Relaxed structures: Im-3m Na(110) on Pm-3m ScAl3(100)

12 cells of Na(110) on 9 of ScAl3(100), with [3-3-1] along [012]; the film is strained by +1.1% and −0.3% in the plane and −0.2% along its normal. The learned potential PET-MAD placed the film on the substrate, for up to three pairs of terminations. DFT then relaxed up to 6 Å on each side of the interface, with the rest of the substrate held and the rest of the film rigid, and the same atoms of each slab alone.

The interface (Al81Na48Sc27), relaxed in r2SCAN+rVV10:
156
Lattice="4.0794 8.1589 0 -16.3178 4.0794 0 0 0 35.84" pbc="T T F"
Al -6.12 2.045 7.037
Al -2.04 2.045 7.037
Al -14.278 6.124 7.037
Al -10.199 6.124 7.037
Al -6.12 6.124 7.037
Al -2.04 6.124 7.037
Al 2.039 6.124 7.037
Al -10.199 10.204 7.037
Al -6.12 10.204 7.037
Sc 0 0.003 7.058
Sc -12.239 4.083 7.058
Sc -8.159 4.083 7.058
Sc -4.08 4.083 7.058
Sc 0 4.083 7.058
Sc -12.239 8.162 7.058
Sc -8.159 8.162 7.058
Sc -4.08 8.162 7.058
Sc 0 8.162 7.058
Al -8.159 2.043 9.065
Al -4.079 2.043 9.065
Al 0 2.043 9.065
Al -14.276 4.086 9.066
Al -10.197 4.086 9.066
Al -6.117 4.086 9.066
Al -2.038 4.086 9.066
Al 2.042 4.086 9.066
Al -12.238 6.122 9.065
Al -8.159 6.122 9.065
Al -4.079 6.122 9.065
Al 0 6.122 9.065
Al -10.197 8.165 9.066
Al -6.117 8.165 9.066
Al -2.038 8.165 9.066
Al 2.042 8.165 9.066
Al -12.238 10.202 9.065
Al -8.159 10.202 9.065
Sc 0 0.001 11.14
Al -6.118 2.042 11.133
Al -2.039 2.042 11.133
Sc -12.239 4.08 11.14
Sc -8.159 4.08 11.14
Sc -4.08 4.08 11.14
Sc 0 4.08 11.14
Al -14.277 6.121 11.133
Al -10.198 6.121 11.133
Al -6.118 6.121 11.133
Al -2.039 6.121 11.133
Al 2.041 6.121 11.133
Sc -12.239 8.16 11.14
Sc -8.159 8.16 11.14
Sc -4.08 8.16 11.14
Sc 0 8.16 11.14
Al -10.198 10.201 11.133
Al -6.118 10.201 11.133
Al -8.159 2.042 13.159
Al -4.07 2.041 13.181
Al 0.001 2.041 13.206
Al -14.286 4.079 13.196
Al -10.211 4.082 13.168
Al -6.112 4.082 13.159
Al -2.029 4.083 13.186
Al 2.041 4.081 13.201
Al -12.247 6.12 13.194
Al -8.166 6.124 13.163
Al -4.075 6.12 13.167
Al 0.004 6.121 13.192
Al -10.206 8.158 13.186
Al -6.122 8.163 13.164
Al -2.032 8.164 13.172
Al 2.043 8.162 13.196
Al -12.239 10.2 13.2
Al -8.164 10.2 13.181
Sc -8.16 4.081 15.132
Sc -0.008 0.008 15.235
Sc -12.241 4.072 15.201
Sc -4.076 4.083 15.174
Sc 0.001 4.082 15.23
Al -6.125 6.128 15.229
Sc -12.225 8.147 15.225
Sc -8.158 8.146 15.179
Sc -4.077 8.176 15.154
Sc -0.014 8.182 15.202
Al -6.118 2.055 15.27
Al -2.044 2.055 15.347
Al -10.203 6.108 15.293
Al -2.041 6.132 15.272
Al 2.041 6.124 15.309
Al -10.193 10.191 15.313
Al -6.114 10.194 15.258
Al -14.28 6.114 15.352
Al -6.134 4.146 17.224
Al -8.177 6.061 17.248
Al -4.126 6.134 17.188
Al -8.121 2.079 17.253
Al -10.172 4.022 17.267
Al -0.017 6.157 17.269
Al -6.086 8.152 17.283
Al -2.112 8.169 17.332
Al 1.983 8.184 17.347
Al -12.223 10.19 17.305
Al -8.094 10.167 17.285
Al -0.019 2.049 17.438
Al -4.137 2.084 17.355
Al -14.274 4.039 17.363
Al -2.061 4.153 17.354
Al -12.217 6.087 17.364
Al -10.121 8.137 17.391
Al -14.254 8.153 17.355
Na -0.218 8.045 19.806
Na -12.156 8.334 19.816
Na -6.236 2.79 19.926
Na 0.321 4.603 19.902
Na -10.315 5.516 19.919
Na -14.225 5.796 19.947
Na 3.572 7.705 19.936
Na -5.677 10.104 19.863
Na -2.255 2.471 19.954
Na -3.257 6.226 20.032
Na -7.221 7.013 19.995
Na -9.386 10.362 20.021
Na -2.885 8.893 22.838
Na -0.114 2.144 22.944
Na -8.322 4.193 22.853
Na -12.366 5.161 22.944
Na -9.719 7.647 22.886
Na -4.199 3.17 22.956
Na -1.439 5.519 23.018
Na -5.555 6.527 23.04
Na 1.257 7.935 22.994
Na -13.753 8.611 22.965
Na -6.995 9.923 23.05
Na -11.065 11.027 23.07
Na -2.179 2.668 25.969
Na -6.259 3.688 25.969
Na -10.338 4.708 25.969
Na 0.54 5.048 25.969
Na -14.418 5.728 25.969
Na -3.539 6.068 25.969
Na -7.619 7.088 25.969
Na 3.26 7.428 25.969
Na -11.698 8.108 25.969
Na -0.819 8.448 25.969
Na -4.899 9.467 25.969
Na -8.978 10.487 25.969
Na -0.139 2.163 28.918
Na -4.219 3.182 28.918
Na -8.298 4.202 28.918
Na -12.378 5.222 28.918
Na -1.499 5.562 28.918
Na -5.579 6.582 28.918
Na -9.658 7.602 28.918
Na 1.221 7.942 28.918
Na -13.737 8.622 28.918
Na -2.859 8.962 28.918
Na -6.938 9.982 28.918
Na -11.018 11.001 28.918

The strained slab of Im-3m Na(110) alone (Na48), relaxed in r2SCAN+rVV10:
48
Lattice="4.0794 8.1589 0 -16.3178 4.0794 0 0 0 22.4" pbc="T T F"
Na -10.352 4.761 6.812
Na 0.57 5.032 6.838
Na -14.413 5.695 6.84
Na -3.554 6.105 6.814
Na -7.6 7.059 6.822
Na -11.713 8.132 6.83
Na -0.776 8.414 6.799
Na -4.906 9.523 6.804
Na -8.95 10.46 6.832
Na -2.192 2.716 6.853
Na -6.225 3.651 6.86
Na 3.214 7.452 6.852
Na -0.141 2.173 9.738
Na -4.208 3.189 9.745
Na -8.309 4.22 9.709
Na -12.381 5.231 9.737
Na -1.494 5.568 9.717
Na -5.573 6.607 9.721
Na -9.664 7.613 9.699
Na 1.218 7.939 9.736
Na -13.745 8.626 9.728
Na -2.835 8.982 9.694
Na -6.941 10.007 9.726
Na -11.021 11.001 9.709
Na -2.175 2.679 12.652
Na -6.255 3.699 12.652
Na -10.334 4.719 12.652
Na 0.544 5.059 12.652
Na -14.414 5.738 12.652
Na -3.535 6.079 12.652
Na -7.615 7.098 12.652
Na 3.264 7.438 12.652
Na -11.694 8.118 12.652
Na -0.816 8.458 12.652
Na -4.895 9.478 12.652
Na -8.975 10.498 12.652
Na -0.135 2.173 15.601
Na -4.215 3.193 15.601
Na -8.294 4.213 15.601
Na -12.374 5.233 15.601
Na -1.495 5.573 15.601
Na -5.575 6.592 15.601
Na -9.654 7.612 15.601
Na 1.224 7.952 15.601
Na -13.734 8.632 15.601
Na -2.855 8.972 15.601
Na -6.935 9.992 15.601
Na -11.014 11.012 15.601

The interface (Al81Na48Sc27), relaxed in r2SCAN+rVV10:
156
Lattice="4.0794 8.1589 0 -16.3178 4.0794 0 0 0 35.84" pbc="T T F"
Al -4.079 2.037 6.968
Al 0.001 2.037 6.968
Al -14.28 4.081 6.967
Al -10.2 4.081 6.967
Al -6.121 4.082 6.967
Al -2.042 4.082 6.967
Al 2.038 4.082 6.967
Al -12.238 6.117 6.968
Al -8.158 6.117 6.968
Al -4.079 6.117 6.968
Al 0.001 6.117 6.968
Al -10.2 8.161 6.967
Al -6.121 8.161 6.967
Al -2.042 8.161 6.967
Al 2.038 8.161 6.967
Al -12.238 10.196 6.968
Al -8.158 10.196 6.968
Al -4.079 10.196 6.968
Al -6.12 2.041 9.009
Al -2.041 2.041 9.009
Al -14.279 6.12 9.009
Al -10.199 6.12 9.009
Al -6.12 6.12 9.009
Al -2.041 6.12 9.009
Al 2.039 6.12 9.009
Al -10.199 10.2 9.009
Al -6.12 10.2 9.009
Sc -12.24 4.078 9.068
Sc -8.161 4.078 9.068
Sc -4.081 4.078 9.068
Sc -0.002 4.078 9.068
Sc -12.24 8.158 9.068
Sc -8.161 8.158 9.068
Sc -4.081 8.158 9.068
Sc -0.002 8.158 9.068
Sc 4.078 8.158 9.068
Al -4.082 2.039 11.097
Al -0.002 2.039 11.097
Al -14.278 4.08 11.098
Al -10.198 4.08 11.098
Al -6.119 4.08 11.098
Al -2.039 4.08 11.098
Al 2.04 4.08 11.098
Al -12.241 6.118 11.097
Al -8.161 6.118 11.097
Al -4.082 6.118 11.097
Al -0.002 6.118 11.097
Al -10.198 8.159 11.098
Al -6.119 8.159 11.098
Al -2.039 8.159 11.098
Al 2.04 8.159 11.098
Al -12.241 10.198 11.097
Al -8.161 10.198 11.097
Al -4.082 10.198 11.097
Al -6.114 2.04 13.146
Sc -12.242 4.087 13.138
Sc -8.155 4.081 13.146
Al -14.285 6.123 13.139
Al -10.201 6.119 13.128
Al -6.115 6.115 13.138
Al 2.033 6.12 13.148
Sc -12.246 8.156 13.146
Sc -8.159 8.151 13.135
Sc -4.075 8.155 13.15
Al -10.205 10.2 13.133
Al -6.116 10.198 13.131
Sc -0.005 0.005 13.153
Al -2.041 2.042 13.155
Sc -4.078 4.078 13.165
Sc -0.003 4.079 13.166
Al -2.039 6.118 13.155
Sc -0.001 8.161 13.164
Al -8.145 2.041 15.191
Al -4.08 2.044 15.242
Al 0.003 2.038 15.238
Al -14.28 4.098 15.188
Al -10.203 4.098 15.171
Al -6.123 4.084 15.219
Al -2.041 4.079 15.238
Al -12.243 6.119 15.21
Al -8.162 6.121 15.203
Al -4.084 6.123 15.227
Al -0.002 6.12 15.232
Al -14.274 8.149 15.222
Al -10.198 8.14 15.174
Al -6.121 8.142 15.179
Al -2.042 8.164 15.224
Al 2.04 8.164 15.226
Al -12.252 10.196 15.19
Al -8.161 10.196 15.15
Al -10.187 10.193 17.038
Al -6.127 10.202 17.033
Al -2.022 2.027 17.249
Al -6.131 2.054 17.212
Sc -12.237 4.031 17.188
Sc -8.207 4.077 17.207
Al -14.244 6.118 17.249
Al -10.206 6.119 17.172
Al -6.16 6.121 17.203
Al -2.061 6.143 17.213
Al 2.051 6.108 17.183
Sc -12.193 8.169 17.221
Sc -8.158 8.198 17.193
Sc -4.117 8.186 17.23
Sc -12.21 12.206 17.236
Sc -4.092 4.099 17.259
Sc 0.01 4.08 17.252
Sc -0.002 8.158 17.257
Na 1.927 7.606 20.047
Na -2.09 8.542 20.034
Na -6.21 10.006 20.029
Na -10.34 10.412 20.033
Na 0.42 1.843 20.083
Na -6.861 3.58 20.133
Na -11.99 5.574 20.054
Na -4.88 6.323 20.097
Na -8.782 6.654 20.063
Na -13.795 8.54 20.067
Na -3.335 2.585 20.156
Na -1.129 5.368 20.151
Na -9.621 4.382 22.91
Na -11.087 7.825 22.911
Na -0.134 8.123 23.023
Na -4.171 9.151 22.988
Na -8.296 10.174 23.02
Na -12.416 11.198 23.01
Na -1.482 2.353 23.139
Na 1.117 4.73 23.144
Na -13.792 5.392 23.085
Na -2.905 5.758 23.131
Na -6.914 6.8 23.089
Na -5.478 3.375 23.186
Na 0.538 1.858 26.036
Na -3.541 2.878 26.036
Na -7.621 3.898 26.036
Na -11.7 4.918 26.036
Na -0.822 5.258 26.036
Na -4.901 6.278 26.036
Na -8.98 7.298 26.036
Na 1.898 7.638 26.036
Na -13.06 8.318 26.036
Na -2.181 8.658 26.036
Na -6.261 9.677 26.036
Na -10.34 10.697 26.036
Na -1.501 2.372 28.984
Na -5.581 3.392 28.984
Na -9.66 4.412 28.984
Na 1.218 4.752 28.984
Na -13.74 5.432 28.984
Na -2.861 5.772 28.984
Na -6.941 6.792 28.984
Na -11.02 7.812 28.984
Na -0.141 8.152 28.984
Na -4.221 9.171 28.984
Na -8.3 10.191 28.984
Na -12.38 11.211 28.984
